Relaxed structures from a DFT study of interstitial H in amorphous In-Ga-Zn oxide (In:Ga:Zn = 2:2:1)

They can include metastable forms and reference structures, such as a clean host or a free molecule. Learned potentials proposed many of the starting structures, and made any amorphous part.

A periodic cell (Ga28HIn28O98Zn14, charge +1), relaxed in r2SCAN:
169
Lattice="13.0712 0 0 0 13.0712 0 0 0 13.0712" pbc="T T T"
O 12.746 6.29 0.083
O 1.303 3.911 0.153
O 7.377 12.634 0.166
Ga 1.498 5.796 0.377
O 7.786 7.228 0.432
Ga 11.132 10.414 0.4
O 1.468 12.01 0.43
Ga 7.384 5.428 0.482
O 8.799 4.209 0.59
In 10.848 5.14 0.589
O 3.396 5.455 0.67
O 7.221 10.083 0.819
In 10.982 0.995 0.931
O 10.213 11.908 1.009
O 11.582 3.279 1.143
In 6.148 8.367 1.137
O 12.485 9.348 1.076
Ga 1.068 10.347 1.139
In 5.749 11.545 1.168
O 6.56 1.916 1.274
O 4.426 9.862 1.263
O 3.993 3.034 1.373
O 4.248 13.066 1.446
Zn 4.616 4.817 2.041
Ga 4.938 1.669 2.062
O 6.553 5.117 2.108
In 12.634 7.569 2.084
O 1.201 6.318 2.223
O 10.878 6.478 2.248
O 9.39 1.292 2.315
In 8.159 2.915 2.28
In 8.67 12.366 2.386
O 2.055 9.673 2.6
O 12.159 1.104 2.699
In 12.763 3.116 2.748
O 0.038 11.275 2.7
O 5.251 8.051 2.972
Ga 3.876 9.404 3.036
O 6.725 12.107 3.014
O 1.576 3.562 3.341
Zn 3.52 12.631 3.289
Ga 0.171 12.898 3.435
Ga 2.019 5.373 3.565
O 3.819 5.431 3.674
O 1.887 0.41 3.816
O 4.403 1.431 3.81
O 9.339 4.453 3.759
Ga 9.992 6.235 3.802
Ga 0.829 10.116 3.935
O 6.952 3.036 3.99
O 4.435 11.08 4.035
O 12.786 8.665 4.065
O 9.832 12.165 4.091
Zn 2.661 2.234 4.191
In 7.209 5.107 4.156
O 8.348 6.957 4.208
Zn 10.796 0.741 4.346
O 12.005 3.64 4.613
In 4.566 7.05 4.748
O 3.339 8.698 4.732
Ga 6.232 11.545 4.785
O 12.5 0.074 5.137
Zn 5.953 1.83 5.089
Ga 10.251 3.593 5.189
O 1.38 5.601 5.245
O 11.035 6.799 5.197
O 7.602 10.37 5.278
O 1.435 11.052 5.353
O 9.734 1.885 5.453
Ga 11.74 8.489 5.545
H 3.841 0.162 5.587
O 5.896 5.641 5.59
Zn 0.497 3.809 5.745
O 6.162 0.04 5.815
In 8.455 8.32 5.782
O 10.22 9.473 5.834
In 3.348 10.418 5.944
In 9.32 11.392 5.891
In 1.239 0.078 6.103
O 1.891 2.331 6.093
O 3.375 12.814 6.328
O 6.492 8.104 6.437
O 4.913 2.578 6.621
O 9.962 4.573 6.71
O 5.281 10.804 6.804
O 3.996 6.967 6.982
In 2.038 5.943 7.115
In 11.321 6.12 7.192
Ga 5.819 6.571 7.246
O 12.443 7.969 7.232
Ga 3.237 2.683 7.396
O 0.015 4.867 7.351
In 9.538 1.6 7.518
Ga 6.308 9.543 7.601
O 9.295 12.577 7.555
Zn 6.08 3.617 7.682
O 9.149 7.19 7.716
O 2.541 9.856 7.745
In 5.065 12.867 7.694
O 11.613 2.018 7.901
O 7.94 2.943 7.865
O 2.797 4.285 8.18
O 8.034 9.912 8.17
O 0.994 13.012 8.171
O 6.603 5.41 8.349
In 8.726 5.021 8.407
In 3.491 8.346 8.717
Ga 12.56 0.75 8.849
O 3.524 1.521 8.816
In 12.346 3.738 8.93
Ga 12.467 8.805 8.89
O 2.056 6.879 8.961
O 5.542 8.463 8.95
Ga 9.051 8.55 9.017
Zn 8.166 11.741 8.992
O 10.954 5.389 9.167
O 6.606 13.009 9.179
O 0.064 10.426 9.298
In 2.021 11.153 9.309
O 4.083 11.874 9.317
O 10.703 9.229 9.377
Zn 7.301 1.766 9.488
O 5.768 3.11 9.615
O 9.326 1.674 9.72
Zn 1.994 1.114 9.867
O 0.298 2.098 9.96
In 2.336 5.142 10.108
O 11.696 12.869 10.108
Zn 11.37 10.881 10.255
O 8.341 4.666 10.425
Zn 4.311 2.244 10.545
O 0.375 4.676 10.504
O 12.944 7.872 10.468
O 2.826 9.298 10.549
O 8.163 8.188 10.63
O 9.323 11.748 10.625
Ga 5.381 12.035 10.625
Zn 6.276 8.785 10.737
Ga 10.07 0.354 10.761
Ga 6.597 4.196 10.824
O 6.684 10.72 10.8
O 1.681 12.556 10.91
In 11.925 6.112 11.027
O 3.774 4.224 11.278
Ga 1.459 8.252 11.329
In 9.347 3.184 11.525
O 5.219 0.643 11.608
O 7.325 2.514 11.607
O 11.236 4 11.668
O 2.223 6.611 11.788
O 2.77 1.851 11.917
In 13.03 2.931 11.989
O 12.124 11.106 12.082
Ga 0.243 12.483 12.106
O 6.118 5.273 12.214
O 10.21 6.495 12.165
Ga 9.038 7.844 12.236
O 5.021 8.171 12.237
In 8.241 10.954 12.248
O 4.366 11.303 12.176
O 9.824 1.282 12.315
Zn 4.33 6.241 12.254
Ga 3.7 9.579 12.457
In 3.156 12.986 12.624
O 12.697 1.015 12.737
Ga 6.708 1.168 12.653
O 9.743 9.493 12.666
Ga 3.094 3.493 12.911
O 1.913 9.182 12.923

A periodic cell (Ga28HIn28O98Zn14, charge +1), relaxed in HSE06:
169
Lattice="13.0712 0 0 0 13.0712 0 0 0 13.0712" pbc="T T T"
O 1.293 3.907 0.114
O 12.734 6.285 0.078
O 7.379 12.623 0.153
Ga 1.48 5.786 0.365
O 7.769 7.231 0.428
Ga 11.129 10.425 0.407
O 1.478 12.009 0.433
Ga 7.375 5.434 0.494
O 8.787 4.221 0.622
In 10.839 5.139 0.595
O 3.37 5.452 0.654
O 7.202 10.074 0.793
In 10.99 1.003 0.942
In 6.135 8.374 1.12
O 12.483 9.358 1.087
Ga 1.073 10.346 1.142
O 10.246 11.919 1.056
O 11.575 3.291 1.169
In 5.774 11.551 1.175
O 6.554 1.907 1.269
O 3.992 3.04 1.343
O 4.429 9.899 1.255
O 4.266 13.063 1.436
Ga 4.923 1.678 2.036
Zn 4.589 4.825 2.027
O 6.523 5.148 2.106
In 12.623 7.573 2.071
O 1.171 6.313 2.215
O 9.381 1.294 2.291
In 8.151 2.898 2.27
O 10.887 6.475 2.254
In 8.71 12.373 2.411
O 2.06 9.667 2.595
O 12.156 1.099 2.717
O 0.064 11.279 2.707
In 12.725 3.11 2.78
O 5.228 8.056 2.934
Ga 3.884 9.427 3.023
O 6.769 12.083 3.002
O 1.542 3.557 3.336
Zn 3.541 12.648 3.29
Ga 0.186 12.9 3.438
Ga 1.977 5.364 3.557
O 3.771 5.439 3.648
O 1.897 0.405 3.819
O 4.399 1.456 3.784
O 9.347 4.47 3.782
Ga 10.009 6.24 3.813
Ga 0.841 10.111 3.935
O 6.977 3.051 3.982
O 4.455 11.088 4.03
In 7.226 5.122 4.117
O 12.783 8.675 4.069
O 9.834 12.183 4.126
Zn 2.64 2.233 4.192
O 8.37 6.967 4.212
Zn 10.828 0.733 4.407
O 11.992 3.629 4.638
In 4.528 7.046 4.692
O 3.358 8.717 4.721
Ga 6.25 11.546 4.766
O 12.534 0.06 5.146
Zn 5.931 1.85 5.078
Ga 10.239 3.605 5.212
O 11.048 6.794 5.21
O 1.386 5.59 5.254
O 7.607 10.375 5.285
O 1.463 11.047 5.346
O 9.753 1.893 5.481
O 5.89 5.688 5.501
Ga 11.742 8.484 5.548
H 3.858 0.154 5.609
O 6.133 0.036 5.792
Zn 0.491 3.809 5.76
In 8.465 8.312 5.787
O 10.217 9.465 5.826
In 3.362 10.409 5.944
In 9.322 11.374 5.897
In 1.257 0.062 6.114
O 1.891 2.322 6.097
O 3.385 12.809 6.341
O 6.531 8.1 6.467
O 4.901 2.619 6.606
O 9.956 4.593 6.724
O 5.286 10.778 6.813
O 4.001 6.963 6.954
In 2.059 5.929 7.109
In 11.319 6.127 7.208
Ga 5.817 6.547 7.176
O 12.423 7.976 7.241
Ga 3.235 2.683 7.397
O 0.007 4.874 7.357
In 9.54 1.589 7.532
O 9.297 12.574 7.539
Ga 6.314 9.524 7.622
Zn 6.094 3.59 7.699
O 9.167 7.196 7.735
O 2.566 9.867 7.749
In 5.087 12.805 7.678
O 11.597 2.031 7.929
O 7.955 2.924 7.872
O 2.78 4.282 8.179
O 8.032 9.909 8.191
O 0.979 13.021 8.17
O 6.622 5.404 8.272
In 8.723 5.021 8.403
In 3.489 8.342 8.706
O 3.503 1.545 8.827
Ga 12.555 0.761 8.854
In 12.347 3.748 8.927
O 2.08 6.867 8.942
Ga 12.463 8.801 8.899
O 5.519 8.478 8.965
Ga 9.06 8.554 9.029
Zn 8.18 11.743 8.99
O 10.959 5.386 9.175
O 6.604 12.998 9.156
O 0.086 10.409 9.304
In 2.032 11.141 9.323
O 4.077 11.891 9.313
O 10.708 9.24 9.386
Zn 7.3 1.753 9.488
O 5.788 3.111 9.635
O 9.317 1.656 9.734
Zn 1.981 1.108 9.873
O 0.283 2.105 9.97
In 2.312 5.141 10.102
O 11.675 12.868 10.085
Zn 11.399 10.887 10.255
O 8.346 4.645 10.412
Zn 4.31 2.242 10.533
O 0.358 4.678 10.499
O 12.947 7.856 10.462
O 2.82 9.289 10.537
O 8.173 8.202 10.646
O 9.308 11.752 10.641
Ga 5.373 12.035 10.623
Zn 6.273 8.781 10.739
Ga 10.069 0.343 10.773
O 6.666 10.719 10.808
Ga 6.619 4.172 10.855
O 1.671 12.548 10.912
In 11.917 6.109 11.035
O 3.749 4.226 11.263
Ga 1.46 8.25 11.322
In 9.358 3.168 11.506
O 5.241 0.637 11.596
O 7.345 2.511 11.63
O 11.225 4.002 11.691
O 2.208 6.608 11.778
O 2.792 1.831 11.92
In 13.007 2.929 11.986
O 12.117 11.129 12.095
Ga 0.252 12.488 12.126
O 6.12 5.266 12.216
Zn 4.317 6.229 12.245
O 10.213 6.504 12.179
O 5.006 8.172 12.248
In 8.219 10.941 12.235
O 4.341 11.308 12.154
O 9.861 1.291 12.314
Ga 9.04 7.851 12.254
Ga 3.696 9.588 12.456
In 3.159 12.978 12.625
O 12.7 1.02 12.746
Ga 6.712 1.156 12.652
O 9.731 9.506 12.692
Ga 3.08 3.488 12.89
O 1.91 9.195 12.909

A periodic cell (Ga28HIn28O98Zn14, charge +1), relaxed in r2SCAN:
169
Lattice="13.0712 0 0 0 13.0712 0 0 0 13.0712" pbc="T T T"
O 1.359 3.892 0.086
O 12.751 6.264 0.073
O 7.396 12.625 0.248
Ga 1.516 5.777 0.368
Ga 11.098 10.42 0.411
O 1.368 11.988 0.415
Ga 7.384 5.429 0.494
O 7.767 7.231 0.463
O 8.809 4.218 0.585
In 10.85 5.147 0.597
O 3.416 5.474 0.669
O 7.117 10.073 0.759
In 10.996 0.992 0.942
O 10.224 11.934 1.022
O 11.655 3.285 1.098
In 6.093 8.348 1.129
O 12.44 9.341 1.076
Ga 1.022 10.333 1.153
O 4.311 0.012 1.33
O 6.532 1.919 1.25
O 4.378 9.854 1.261
In 5.722 11.538 1.33
O 3.98 3.038 1.36
Ga 4.888 1.63 2.019
Zn 4.609 4.802 2.047
O 6.567 5.061 2.117
In 12.638 7.558 2.068
O 1.197 6.3 2.207
O 10.873 6.481 2.246
O 9.395 1.339 2.301
In 8.109 2.921 2.27
In 8.681 12.42 2.391
O 2.007 9.604 2.587
O 12.172 1.093 2.709
O 0.022 11.268 2.704
In 12.77 3.102 2.757
O 5.222 8.051 2.97
Ga 3.836 9.411 3.043
O 6.78 12.073 3.089
O 1.577 3.58 3.327
Ga 0.209 12.888 3.446
Ga 2.015 5.384 3.565
O 3.815 5.431 3.675
O 1.89 0.454 3.816
O 4.434 1.507 3.798
O 9.349 4.462 3.751
Ga 9.991 6.24 3.803
Ga 0.795 10.079 3.921
O 7.006 3.033 4.041
O 12.755 8.624 4.038
O 4.508 11.022 4.022
O 9.872 12.181 4.073
Zn 3.652 12.755 4.068
Zn 2.654 2.258 4.191
In 7.218 5.105 4.174
O 8.347 6.956 4.225
Zn 10.846 0.744 4.367
O 12.007 3.641 4.61
In 4.553 7.055 4.747
O 3.31 8.691 4.739
Ga 6.256 11.479 4.865
Zn 5.974 1.806 5.082
O 12.526 0.067 5.153
Ga 10.247 3.594 5.174
O 1.372 5.612 5.246
O 11.024 6.787 5.211
O 7.662 10.341 5.321
O 1.347 10.971 5.367
O 9.762 1.878 5.459
Ga 11.756 8.467 5.545
O 5.876 5.632 5.585
Zn 0.499 3.808 5.743
O 6.223 0.028 5.827
In 8.47 8.313 5.809
O 10.251 9.459 5.861
In 9.389 11.385 5.861
In 3.296 10.407 5.963
In 1.267 0.046 6.118
O 1.894 2.359 6.093
O 3.312 12.657 6.137
O 6.498 8.091 6.453
O 4.928 2.534 6.635
O 9.981 4.553 6.713
O 5.291 10.79 6.755
O 3.991 6.968 6.992
In 2.035 5.943 7.117
In 11.335 6.099 7.191
Ga 5.811 6.556 7.238
O 12.452 7.948 7.235
Ga 3.238 2.703 7.372
O 0.026 4.855 7.358
In 9.591 1.615 7.52
O 9.315 12.572 7.535
In 4.817 12.923 7.545
Ga 6.293 9.543 7.598
H 7.185 0.177 7.686
Zn 6.097 3.611 7.656
O 9.144 7.167 7.731
O 7.973 2.958 7.844
O 2.518 9.832 7.772
O 11.644 2.012 7.93
O 2.816 4.289 8.184
O 8.028 9.87 8.181
O 1.003 13.002 8.199
O 6.599 5.399 8.341
In 8.732 5.016 8.403
O 6.803 0.099 8.587
In 3.477 8.331 8.738
O 3.519 1.478 8.756
Ga 12.587 0.749 8.886
In 12.359 3.739 8.945
Ga 12.447 8.8 8.881
O 2.042 6.865 8.969
O 5.523 8.493 8.964
Ga 9.036 8.511 9.036
Zn 8.253 11.646 8.995
O 10.951 5.385 9.166
O 0.023 10.431 9.282
In 1.982 11.151 9.298
O 4.096 11.872 9.261
O 10.679 9.218 9.378
Zn 7.351 1.854 9.495
O 5.78 3.105 9.599
O 9.334 1.669 9.72
Zn 2.018 1.116 9.891
O 0.324 2.102 9.992
In 2.331 5.128 10.114
O 11.706 12.87 10.144
Zn 11.347 10.864 10.254
O 8.323 4.657 10.417
Zn 4.392 2.131 10.496
O 0.364 4.685 10.51
O 12.919 7.875 10.462
O 2.794 9.296 10.555
O 9.303 11.77 10.645
O 8.142 8.201 10.658
Zn 6.265 8.797 10.738
O 6.683 10.782 10.7
Ga 5.216 11.887 10.698
Ga 10.077 0.368 10.782
Ga 6.574 4.204 10.83
O 1.665 12.549 10.911
In 11.906 6.118 11.026
O 3.812 4.243 11.256
Ga 1.433 8.238 11.325
O 5.446 0.56 11.371
O 7.316 2.525 11.624
In 9.325 3.207 11.564
O 11.211 4.022 11.658
O 2.217 6.606 11.781
O 2.935 1.796 11.88
In 12.984 2.955 12.023
O 12.077 11.084 12.069
Ga 0.18 12.471 12.057
O 6.127 5.291 12.218
Zn 4.327 6.234 12.233
O 10.203 6.521 12.182
O 5 8.178 12.22
O 4.239 11.277 12.166
O 9.824 1.298 12.327
Ga 9.016 7.857 12.27
In 8.185 10.976 12.258
Ga 3.645 9.541 12.493
Ga 6.73 1.124 12.645
O 12.695 1.014 12.724
O 9.685 9.521 12.695
In 3.057 12.947 12.714
Ga 3.148 3.479 12.865
O 1.859 9.154 12.931

A periodic cell (Ga28HIn28O98Zn14, charge +1), relaxed in HSE06:
169
Lattice="13.0712 0 0 0 13.0712 0 0 0 13.0712" pbc="T T T"
O 1.351 3.88 0.049
O 12.739 6.254 0.07
O 7.406 12.617 0.246
Ga 1.498 5.76 0.36
Ga 11.094 10.426 0.414
O 1.363 11.993 0.415
Ga 7.377 5.439 0.502
O 7.752 7.239 0.454
O 8.796 4.227 0.608
In 10.845 5.146 0.603
O 3.387 5.467 0.66
O 7.118 10.079 0.772
In 11 0.999 0.951
O 11.64 3.295 1.126
In 6.091 8.366 1.119
O 12.438 9.347 1.085
O 10.254 11.941 1.058
O 6.526 1.913 1.244
Ga 1.023 10.336 1.156
O 4.34 0.013 1.292
O 3.977 3.037 1.334
O 4.389 9.897 1.256
In 5.753 11.552 1.357
Ga 4.874 1.632 1.998
Zn 4.585 4.804 2.034
O 6.54 5.096 2.112
In 12.628 7.561 2.059
O 1.167 6.293 2.202
O 9.386 1.337 2.283
In 8.1 2.901 2.257
O 10.88 6.478 2.251
In 8.716 12.419 2.41
O 2.019 9.61 2.582
O 12.171 1.089 2.721
O 0.044 11.268 2.712
In 12.734 3.097 2.781
O 5.201 8.06 2.936
Ga 3.848 9.44 3.033
O 6.821 12.068 3.095
O 1.544 3.573 3.318
Ga 0.215 12.887 3.451
Ga 1.978 5.372 3.558
O 3.773 5.438 3.651
O 1.892 0.441 3.826
O 4.425 1.516 3.774
O 9.355 4.481 3.776
Ga 10.008 6.248 3.814
Ga 0.808 10.072 3.92
O 7.019 3.052 4.022
O 12.755 8.629 4.038
O 4.531 11.037 4.022
In 7.235 5.123 4.133
O 9.882 12.196 4.096
Zn 3.663 12.767 4.102
Zn 2.629 2.251 4.184
O 8.371 6.973 4.227
Zn 10.867 0.745 4.413
O 11.996 3.628 4.629
In 4.516 7.053 4.693
O 3.33 8.713 4.729
Ga 6.269 11.49 4.867
Zn 5.948 1.836 5.072
O 12.548 0.053 5.161
Ga 10.238 3.609 5.196
O 11.048 6.776 5.219
O 1.387 5.595 5.256
O 7.671 10.358 5.337
O 1.365 10.958 5.365
O 9.778 1.892 5.485
O 5.884 5.697 5.498
Ga 11.759 8.459 5.546
O 6.185 0.039 5.823
Zn 0.494 3.805 5.754
In 8.472 8.317 5.808
O 10.249 9.45 5.845
In 9.407 11.371 5.857
In 3.303 10.399 5.969
In 1.272 0.023 6.13
O 1.895 2.35 6.093
O 3.308 12.643 6.152
O 6.533 8.103 6.486
O 4.918 2.625 6.597
O 9.976 4.574 6.728
O 5.292 10.778 6.766
O 3.997 6.956 6.967
In 2.063 5.912 7.116
In 11.334 6.106 7.206
Ga 5.816 6.549 7.173
O 12.429 7.956 7.244
Ga 3.244 2.699 7.36
O 0.019 4.861 7.36
In 9.594 1.612 7.535
O 9.345 12.574 7.51
Ga 6.295 9.54 7.625
In 4.816 12.866 7.551
H 7.161 0.183 7.656
Zn 6.115 3.6 7.673
O 9.16 7.178 7.745
O 2.544 9.84 7.781
O 7.989 2.947 7.854
O 11.63 2.023 7.962
O 2.786 4.263 8.196
O 8.022 9.88 8.212
O 0.991 13.01 8.202
O 6.623 5.405 8.27
In 8.732 5.024 8.404
O 6.807 0.089 8.561
O 3.538 1.467 8.732
In 3.472 8.318 8.728
Ga 12.583 0.758 8.898
In 12.366 3.747 8.938
Ga 12.438 8.796 8.892
O 2.067 6.842 8.951
O 5.498 8.507 8.976
Ga 9.039 8.519 9.044
Zn 8.293 11.668 8.967
O 10.959 5.38 9.174
O 0.037 10.416 9.285
In 1.99 11.121 9.326
O 4.091 11.872 9.273
O 10.679 9.232 9.385
Zn 7.353 1.843 9.495
O 5.794 3.109 9.617
O 9.325 1.652 9.732
Zn 2.019 1.091 9.856
O 0.33 2.106 9.992
In 2.31 5.124 10.117
O 11.688 12.873 10.136
Zn 11.368 10.871 10.253
O 8.326 4.637 10.407
Zn 4.409 2.097 10.477
O 0.348 4.683 10.505
O 12.921 7.857 10.457
O 2.78 9.278 10.543
O 8.15 8.196 10.665
Zn 6.261 8.775 10.742
O 6.654 10.751 10.745
O 9.275 11.781 10.656
Ga 5.214 11.875 10.707
Ga 10.07 0.361 10.797
Ga 6.592 4.182 10.861
O 1.649 12.544 10.907
In 11.9 6.111 11.034
O 5.498 0.548 11.34
O 3.792 4.257 11.251
Ga 1.43 8.233 11.327
O 7.332 2.524 11.646
In 9.332 3.199 11.559
O 11.204 4.02 11.681
O 2.196 6.601 11.779
O 2.971 1.774 11.87
In 12.971 2.949 12.01
O 12.068 11.1 12.078
O 4.189 11.282 12.136
Ga 0.178 12.479 12.065
O 6.13 5.287 12.219
Zn 4.312 6.218 12.231
O 10.207 6.526 12.195
O 4.983 8.175 12.241
O 9.849 1.309 12.33
Ga 9.019 7.861 12.278
In 8.163 10.966 12.254
Ga 3.642 9.547 12.503
Ga 6.738 1.112 12.647
O 12.688 1.02 12.726
O 9.672 9.532 12.71
In 3.045 12.94 12.717
Ga 3.138 3.47 12.843
O 1.857 9.169 12.922

A periodic cell (Ga28HIn28O98Zn14, charge +1), relaxed in r2SCAN:
169
Lattice="13.0712 0 0 0 13.0712 0 0 0 13.0712" pbc="T T T"
O 1.314 3.91 0.137
O 12.754 6.284 0.065
O 7.425 12.614 0.162
Ga 1.514 5.792 0.363
O 7.775 7.231 0.442
Ga 11.111 10.451 0.433
O 1.457 11.977 0.409
Ga 7.397 5.431 0.477
O 8.82 4.222 0.568
In 10.856 5.14 0.58
O 3.41 5.467 0.667
O 7.1 10.059 0.678
In 11.034 1.024 0.969
O 12.47 9.355 1.043
O 11.62 3.279 1.148
In 6.081 8.34 1.082
Ga 1.075 10.32 1.122
O 4.367 9.828 1.216
In 5.674 11.519 1.182
O 10.333 11.94 1.22
O 6.547 1.838 1.311
O 4.014 3.03 1.333
O 4.274 13.06 1.35
Ga 4.866 1.601 2.021
Zn 4.625 4.792 2.03
In 12.649 7.575 2.038
O 6.6 5.003 2.108
In 8.098 2.955 2.248
O 1.197 6.306 2.205
O 10.896 6.479 2.234
In 8.583 12.495 2.189
O 9.371 1.357 2.256
O 2.022 9.552 2.559
O 0.07 11.257 2.686
O 12.187 1.1 2.775
In 12.794 3.127 2.756
O 5.241 8.041 2.938
Ga 3.854 9.4 3.013
O 6.769 12.012 2.964
O 1.597 3.587 3.331
Ga 0.264 12.87 3.425
Ga 2.031 5.397 3.555
O 9.374 4.46 3.747
O 3.832 5.431 3.66
O 4.443 1.526 3.808
Ga 9.997 6.239 3.775
O 1.914 0.462 3.857
Ga 0.845 10.063 3.906
O 12.765 8.636 4.029
O 4.524 11.009 4.002
O 7.059 3.014 4.073
Zn 3.694 12.76 4.091
Zn 2.672 2.274 4.213
In 7.227 5.086 4.183
O 8.339 6.939 4.171
O 9.435 12.562 4.342
Zn 11.028 0.848 4.508
H 8.876 0.239 4.632
O 12.01 3.561 4.642
In 4.583 7.058 4.727
O 3.342 8.692 4.721
Ga 6.291 11.444 4.745
Zn 5.99 1.794 5.085
Ga 10.239 3.61 5.189
O 1.368 5.615 5.232
O 10.97 6.829 5.217
O 7.669 10.278 5.223
O 12.559 13.003 5.152
O 1.432 10.98 5.323
O 9.752 1.886 5.475
Ga 11.767 8.486 5.534
O 5.875 5.614 5.581
O 6.317 13.05 5.715
Zn 0.51 3.813 5.757
In 8.507 8.256 5.769
O 10.253 9.495 5.796
In 3.361 10.409 5.963
In 1.337 0.025 6.109
O 1.906 2.359 6.102
In 9.246 11.297 6.083
O 3.401 12.667 6.157
O 6.538 8.064 6.426
O 4.956 2.412 6.701
O 9.951 4.586 6.708
O 5.345 10.771 6.752
O 4.007 6.979 6.965
In 2.05 5.962 7.094
In 11.315 6.125 7.201
Ga 5.819 6.553 7.235
O 12.447 7.967 7.221
Ga 3.241 2.676 7.402
O 0.015 4.877 7.352
In 5.011 12.901 7.508
In 9.534 1.613 7.555
Ga 6.338 9.514 7.573
O 9.289 12.594 7.626
Zn 6.078 3.587 7.692
O 9.163 7.198 7.733
O 2.513 9.813 7.735
O 11.604 2.023 7.885
O 7.947 2.947 7.867
O 2.855 4.316 8.143
O 8.081 9.932 8.105
O 0.976 13.003 8.163
O 6.605 5.386 8.328
In 8.723 5.007 8.424
In 3.506 8.341 8.706
Ga 12.549 0.743 8.827
O 3.449 1.555 8.847
In 12.343 3.736 8.924
O 2.062 6.876 8.949
O 5.569 8.437 8.918
Ga 12.481 8.809 8.877
Ga 9.062 8.571 9.019
Zn 8.068 11.754 9.028
O 6.531 13.036 9.071
O 10.942 5.377 9.168
O 4.044 11.9 9.203
O 0.072 10.421 9.314
In 2.015 11.179 9.257
O 10.715 9.245 9.359
Zn 7.272 1.741 9.477
O 5.781 3.1 9.63
O 9.29 1.669 9.751
Zn 1.956 1.132 9.919
O 0.247 2.092 9.969
In 2.338 5.13 10.081
O 11.658 12.862 10.062
Zn 11.374 10.887 10.244
O 8.339 4.653 10.442
O 12.939 7.856 10.441
Zn 4.312 2.223 10.529
O 0.374 4.67 10.492
O 2.834 9.281 10.524
Ga 5.32 12.057 10.518
O 6.651 10.747 10.641
O 9.284 11.748 10.619
O 8.177 8.278 10.655
Zn 6.251 8.787 10.713
Ga 10.059 0.338 10.769
Ga 6.603 4.166 10.857
O 1.659 12.545 10.903
In 11.921 6.11 11.022
O 3.777 4.226 11.265
Ga 1.461 8.232 11.29
In 9.343 3.161 11.546
O 5.242 0.628 11.555
O 7.321 2.509 11.662
O 11.226 4.014 11.683
O 2.221 6.593 11.765
O 2.774 1.835 11.901
In 13.018 2.938 11.996
O 12.037 11.175 12.089
O 4.353 11.287 12.094
Ga 0.238 12.476 12.115
O 6.12 5.27 12.224
Zn 4.321 6.219 12.221
O 10.217 6.534 12.171
O 5.004 8.155 12.181
In 8.145 10.903 12.153
O 9.881 1.267 12.329
Ga 9.041 7.876 12.269
Ga 3.675 9.575 12.401
In 3.149 12.96 12.623
Ga 6.679 1.137 12.664
O 9.697 9.543 12.731
O 12.738 1.023 12.767
Ga 3.096 3.477 12.887
O 1.89 9.167 12.878
